Relaxed structures: P-3m1 MgI2(0001) on Immm Li2PdO2(001)

3 cells of MgI2(0001) on 4 of Li2PdO2(001), with [01-10] along [210]; the film is strained by +3.7% and −4.1% in the plane and +0.4% along its normal. The learned potential PET-MAD placed the film on the substrate, for up to three pairs of terminations. DFT then relaxed up to 6 Å on each side of the interface, with the rest of the substrate held and the rest of the film rigid, and the same atoms of each slab alone.

The interface (18 I, 40 Li, 9 Mg, 40 O and 20 Pd atoms), relaxed in r2SCAN+rVV10:
127
Lattice="5.9769 3.7321 0 -5.9769 3.7321 0 0 0 56" pbc="T T F"
Li -1.5 1.86 7.393
Li 1.488 1.86 7.393
Li -1.5 5.592 7.393
Li 1.488 5.592 7.393
O -4.485 3.725 7.524
O -1.496 3.725 7.524
O 1.492 3.725 7.524
O 4.481 3.725 7.524
Pd -2.989 3.728 8.878
Pd -0.001 3.728 8.878
Pd 2.988 3.728 8.878
Pd 0 7.46 8.878
O -4.484 3.729 10.279
O -1.495 3.729 10.279
O 1.493 3.729 10.279
O 4.482 3.729 10.279
Li -1.495 1.862 10.746
Li 1.493 1.862 10.746
Li -1.495 5.594 10.746
Li 1.493 5.594 10.746
Li -2.986 3.729 11.629
Li 0.002 3.729 11.629
Li 2.991 3.729 11.629
Li 0.002 7.461 11.629
O 0 1.863 12.084
O -2.988 5.595 12.084
O 0 5.595 12.084
O 2.989 5.595 12.084
Pd -1.494 1.866 13.465
Pd 1.494 1.866 13.465
Pd -1.494 5.598 13.465
Pd 1.494 5.598 13.465
O -2.988 1.866 14.852
O 0 1.866 14.852
O 2.988 1.866 14.852
O 0 5.598 14.852
Li 0 0 15.298
Li -2.988 3.732 15.298
Li 0 3.732 15.298
Li 2.989 3.732 15.298
Li -1.494 1.866 16.212
Li 1.494 1.866 16.212
Li -1.494 5.598 16.212
Li 1.494 5.598 16.212
O -4.483 3.732 16.658
O -1.494 3.732 16.658
O 1.494 3.732 16.658
O 4.483 3.732 16.658
Pd 0 0 18.045
Pd -2.988 3.732 18.045
Pd 0 3.732 18.045
Pd 2.989 3.732 18.045
O -4.483 3.732 19.432
O -1.494 3.732 19.432
O 1.494 3.732 19.432
O 4.483 3.732 19.432
Li -1.494 1.866 19.878
Li 1.494 1.866 19.878
Li -1.494 5.598 19.878
Li 1.494 5.598 19.878
Li 0 0 20.791
Li -2.988 3.732 20.791
Li 0 3.732 20.791
Li 2.988 3.732 20.791
O -2.988 1.866 21.237
O 0 1.866 21.237
O 2.988 1.866 21.237
O 0 5.598 21.237
Pd -1.494 1.866 22.624
Pd 1.494 1.866 22.624
Pd -1.494 5.598 22.624
Pd 1.494 5.598 22.624
O -2.988 1.867 24.012
O 0 1.866 24.012
O 2.988 1.867 24.012
O 0 5.599 24.012
Li 0 0 24.469
Li -2.988 3.733 24.469
Li 0 3.733 24.469
Li 2.989 3.733 24.469
Li -1.493 1.867 25.347
Li 1.493 1.867 25.347
Li -1.495 5.599 25.349
Li 1.495 5.599 25.349
O -4.483 3.732 25.827
O -1.495 3.734 25.826
O 1.495 3.734 25.826
O 4.483 3.732 25.827
Pd -2.988 3.733 27.225
Pd 0 3.746 27.223
Pd 2.989 3.735 27.224
Pd 0 7.454 27.226
O -4.482 3.729 28.587
O -1.493 3.74 28.586
O 1.494 3.741 28.585
O 4.482 3.73 28.588
Li -1.488 1.868 28.684
Li 1.489 1.868 28.681
Li -1.498 5.601 28.755
Li 1.499 5.601 28.758
I -2.029 1.985 31.634
I 1.974 1.986 31.635
I -0.025 5.715 31.602
Mg -0.027 0.705 33.277
Mg -2.016 4.442 33.285
Mg 1.963 4.441 33.286
I -4.014 3.188 34.963
I -0.028 3.191 34.962
I 3.962 3.188 34.963
I -2.019 1.866 38.5
I 1.966 1.866 38.5
I -0.027 5.598 38.5
Mg -0.027 0.622 40.172
Mg -2.019 4.354 40.172
Mg 1.965 4.354 40.172
I -4.011 3.11 41.845
I -0.027 3.11 41.845
I 3.958 3.11 41.845
I -2.029 1.79 45.367
I 1.956 1.79 45.367
I -0.037 5.523 45.367
Mg -0.035 0.551 47.031
Mg -2.028 4.283 47.031
Mg 1.957 4.283 47.031
I -4.017 3.044 48.689
I -0.033 3.044 48.689
I 3.952 3.044 48.689

The strained slab of P-3m1 MgI2(0001) alone (18 I and 9 Mg atoms), relaxed in r2SCAN+rVV10:
27
Lattice="5.9769 3.7321 0 -5.9769 3.7321 0 0 0 30.24" pbc="T T F"
I -2.019 1.935 6.604
I 1.964 1.933 6.604
I -0.028 5.669 6.603
Mg -0.029 0.695 8.269
Mg -2.02 4.427 8.268
Mg 1.963 4.425 8.266
I -4.012 3.181 9.931
I -0.027 3.183 9.933
I 3.956 3.183 9.932
I -2.02 1.866 13.448
I 1.965 1.866 13.448
I -0.028 5.598 13.448
Mg -0.028 0.622 15.12
Mg -2.02 4.354 15.12
Mg 1.965 4.354 15.12
I -4.012 3.11 16.792
I -0.028 3.11 16.792
I 3.957 3.11 16.792
I -2.03 1.79 20.314
I 1.955 1.79 20.314
I -0.038 5.523 20.314
Mg -0.036 0.551 21.978
Mg -2.029 4.283 21.978
Mg 1.956 4.283 21.978
I -4.018 3.044 23.637
I -0.034 3.044 23.637
I 3.951 3.044 23.637
